Relaxed crystal structures

Cs3Sb2I9 (R3m), relaxed in r2SCAN+rVV10:
{"group": "R3m", "cell": {"a": 8.313, "c": 31.272}, "sites": [["Cs", "3a", 0, 0, 0], ["Cs", "3a", 0, 0, 0.2228], ["Cs", "3a", 0, 0, 0.7759], ["Sb", "3a", 0, 0, 0.3797], ["Sb", "3a", 0, 0, 0.507], ["I", "9b", 0.1685, 0.8315, 0.3298], ["I", "9b", 0.8272, 0.1728, 0.4434], ["I", "9b", 0.1735, 0.8265, 0.5537]]}

Cs3Sb2I6Br3 (R3m), relaxed in r2SCAN+rVV10:
{"group": "R3m", "cell": {"a": 8.17, "c": 30.461}, "sites": [["Cs", "3a", 0, 0, 0], ["Cs", "3a", 0, 0, 0.2018], ["Cs", "3a", 0, 0, 0.7641], ["Sb", "3a", 0, 0, 0.3711], ["Sb", "3a", 0, 0, 0.493], ["I", "9b", 0.1687, 0.8313, 0.3197], ["Br", "9b", 0.8283, 0.1717, 0.4323], ["I", "9b", 0.1731, 0.8269, 0.5416]]}

Cs3Sb2I6Cl3 (P3m1), relaxed in r2SCAN+rVV10:
{"group": "P3m1", "cell": {"a": 8.304, "c": 9.925}, "sites": [["Cs", "1a", 0, 0, 0.03], ["Cs", "1b", "1/3", "2/3", 0.3586], ["Cs", "1c", "2/3", "1/3", 0.688], ["Sb", "1b", "1/3", "2/3", 0.8318], ["Sb", "1c", "2/3", "1/3", 0.2364], ["I", "3d", 0.4992, 0.5008, 0.033], ["I", "3d", 0.1627, 0.8373, 0.6772], ["Cl", "3d", 0.8108, 0.1892, 0.3749]]}

Na3Sb2Br9 (C2), relaxed in r2SCAN+rVV10:
{"group": "C2", "cell": {"a": 13.013, "b": 5.834, "c": 12.253, "beta": 108.1}, "sites": [["Na", "2a", 0, 0, 0], ["Na", "4c", 1.0017, 0.0024, 0.3336], ["Sb", "4c", 0.1792, 0.5068, 0.2283], ["Br", "2a", 0, 0.5013, 0], ["Br", "4c", 0.1752, 0.9614, 0.2228], ["Br", "4c", 0.328, 0.4962, 0.4317], ["Br", "4c", 0.0246, 0.503, 0.3389], ["Br", "4c", 0.3349, 0.5077, 0.1178]]}

Na3Sb2Br9 (C2), relaxed in r2SCAN:
{"group": "C2", "cell": {"a": 13.386, "b": 5.886, "c": 13.074, "beta": 111.49}, "sites": [["Na", "2a", 0, 0, 0], ["Na", "4c", 0.0256, -0.0007, 0.3295], ["Sb", "4c", 0.1954, 0.5098, 0.2198], ["Br", "2a", 0, 0.5015, 0], ["Br", "4c", 0.1845, 0.9585, 0.2145], ["Br", "4c", 0.3528, 0.5028, 0.4134], ["Br", "4c", 0.0543, 0.5003, 0.3302], ["Br", "4c", 0.3459, 0.5154, 0.1208]]}

Cs3Sb2I7Br2 (C2), relaxed in r2SCAN:
{"group": "C2", "cell": {"a": 18.633, "b": 5.829, "c": 13.131, "beta": 114}, "sites": [["Cs", "4c", 0.1341, 0, -0.0189], ["Cs", "2b", 0, 0.0121, 0.5], ["Sb", "4c", 0.0958, 0.5254, 0.2668], ["Br", "4c", 0.0839, 0.9755, 0.2427], ["I", "2a", 0, 0.4918, 0], ["I", "4c", 0.1649, 0.5302, 0.5008], ["I", "4c", 0.2429, 0.518, 0.2151], ["I", "4c", 0.9323, 0.5066, 0.2621]]}

K3Sb2I7Br2 (C2), relaxed in r2SCAN:
{"group": "C2", "cell": {"a": 18.498, "b": 5.805, "c": 12.37, "beta": 113.89}, "sites": [["K", "4c", 0.131, 0, -0.0177], ["K", "2b", 0, -0.0317, 0.5], ["Sb", "4c", 0.1078, 0.5307, 0.2799], ["Br", "4c", 0.0781, 0.9615, 0.2213], ["I", "2a", 0, 0.4501, 0], ["I", "4c", 0.1787, 0.6418, 0.5235], ["I", "4c", 0.2443, 0.539, 0.1778], ["I", "4c", 0.9541, 0.4764, 0.2942]]}

Ag3Sb2Br9 (P3), relaxed in r2SCAN:
{"group": "P3", "cell": {"a": 7.767, "c": 8.95}, "sites": [["Br", "1a", 0, 0, 0.9], ["Br", "1b", "1/3", "2/3", 0.9774], ["Br", "1c", "2/3", "1/3", 0.8296], ["Ag", "3d", 0.3401, -0.0024, -0.1018], ["Br", "3d", 0.3712, 0.0757, 0.2495], ["Sb", "1b", "1/3", "2/3", 0.42], ["Sb", "1c", "2/3", "1/3", 0.4058], ["Br", "3d", 0.626, -0.076, 0.5775]]}
